Relaxed structures: SrBiBS4

Films of SrBiBS4 were cut with (001) or (110) faces. Each has the bulk's composition, and bare surfaces. Indices refer to the conventional cell of the ordered crystal (C2/m). The in-plane lattice was held at the bulk's, and all atoms relaxed.

SrBiBS4 (C2/m), relaxed in PBEsol:
{"group": "C2/m", "cell": {"a": 13.974, "b": 6.117, "c": 7.448, "beta": 101.99}, "sites": [["B", "4i", 0.1048, 0, 0.6505], ["Bi", "4i", 0.0316, 0.5, 0.7563], ["S", "4i", 0.0333, 0, 0.8253], ["S", "4i", 0.1575, 0.5, 0.0601], ["S", "8j", 0.1401, 0.2547, 0.5632], ["Sr", "4i", 0.1858, 0, 0.186]]}

The (001) surface of SrBiBS4 (C2/m), 14.6 Å film, relaxed in r2SCAN:
28
Lattice="7.8704 0.0614 0 -2.4863 5.6795 0 0 0 26.648" pbc="T T F"
S 6.018 0.932 6.509
S 4.767 3.789 6.509
B 4.847 5.506 7.054
Bi -0.831 3.02 7.623
S 0.83 0.363 8.077
Sr 3.714 1.626 8.507
S 2.359 4.417 9.276
S 6.146 2.69 9.969
Sr 4.734 5.456 10.901
S 2.144 0.939 10.951
Bi 1.151 3.888 11.417
B 3.36 1.471 12.173
S 4.602 0.324 12.787
S 3.36 3.161 12.787
S -0.208 1.599 13.861
S -1.452 4.442 13.861
B 1.033 0.452 14.475
Bi 0.756 3.715 15.231
S 2.249 0.985 15.697
Sr 5.044 2.208 15.747
S 3.632 4.974 16.679
S -0.451 3.186 17.372
Sr 0.68 0.298 18.141
S 3.564 1.56 18.571
Bi 2.738 4.583 19.025
B 4.931 2.158 19.594
S 6.246 1.053 20.139
S 5.011 3.875 20.139

The (001) surface of SrBiBS4 (C2/m), 14.6 Å film, relaxed in PBEsol:
28
Lattice="7.6282 0.0004 0 -2.4532 5.6039 0 0 0 26.648" pbc="T T F"
S 5.807 0.889 6.585
S 4.592 3.663 6.585
B 4.638 5.369 7.148
Bi -0.754 3.009 7.732
S 0.804 0.352 8.211
Sr 3.589 1.571 8.575
S 2.194 4.299 9.296
S 5.966 2.612 10.079
S 2.05 0.897 10.99
Sr 4.495 5.307 10.988
Bi 0.961 3.76 11.451
B 3.24 1.419 12.241
S 4.461 0.254 12.854
S 3.213 3.105 12.854
S -0.217 1.604 13.794
S -1.422 4.356 13.794
B 1.004 0.439 14.407
Bi 0.83 3.702 15.197
S 2.194 0.961 15.658
Sr 4.924 2.156 15.66
S 3.453 4.851 16.569
S -0.403 3.163 17.352
Sr 0.655 0.287 18.073
S 3.44 1.506 18.437
Bi 2.545 4.453 18.916
B 4.781 2.093 19.5
S 6.066 0.969 20.063
S 4.827 3.799 20.063

The (110) surface of SrBiBS4 (C2/m), 11.2 Å film, relaxed in r2SCAN:
28
Lattice="7.592 -0.0213 0 -1.4986 7.7264 0 0 0 23.8137" pbc="T T F"
S 3.307 4.213 6.793
Bi 1.46 1.327 6.857
S -1.361 7.06 7.379
S 3.617 0.478 8.067
B 4.314 4.314 8.227
Sr 0.894 5.337 8.384
S 5.928 3.444 8.609
S 1.35 2.26 9.299
B 2.957 1.373 9.513
S 3.755 5.337 9.673
Sr 6.684 0.28 10.132
S 3.81 1.413 11.068
S -0.149 6.009 11.095
Bi 5.58 4.249 11.187
Bi 1.991 3.46 12.626
S 0.128 1.721 12.719
S 3.761 6.296 12.745
Sr 0.887 7.429 13.682
S 3.815 2.372 14.141
B 4.613 6.336 14.301
S 6.221 5.449 14.515
S 1.643 4.265 15.205
Sr 6.676 2.372 15.429
B 3.257 3.395 15.587
S 3.953 7.231 15.747
S 1.339 0.671 16.435
S 4.263 3.496 17.02
Bi 6.11 6.382 16.956

The (110) surface of SrBiBS4 (C2/m), 11.2 Å film, relaxed in PBEsol:
28
Lattice="7.4461 -0.0011 0 -1.45 7.4891 0 0 0 23.8137" pbc="T T F"
Bi 1.469 1.206 6.936
S 3.291 3.916 6.869
S 6.135 6.686 7.462
S 3.622 0.345 8.141
B 4.262 4.029 8.335
Sr 0.93 5.05 8.458
S 5.881 3.173 8.732
S 1.333 2.099 9.378
B 2.952 1.247 9.573
S 3.688 5.046 9.765
Sr 6.542 0.18 10.141
S 3.79 1.334 11.136
S -0.005 5.686 11.202
Bi 5.537 3.911 11.326
Bi 1.908 3.585 12.488
S 0.004 1.811 12.612
S 3.655 6.162 12.678
Sr 0.903 7.315 13.673
S 3.757 2.449 14.049
B 4.493 6.249 14.24
S 6.112 5.396 14.436
S 1.565 4.323 15.081
Sr 6.515 2.446 15.356
B 3.183 3.467 15.478
S 3.823 7.15 15.673
S 1.31 0.809 16.351
S 4.154 3.58 16.945
Bi 5.976 6.289 16.878
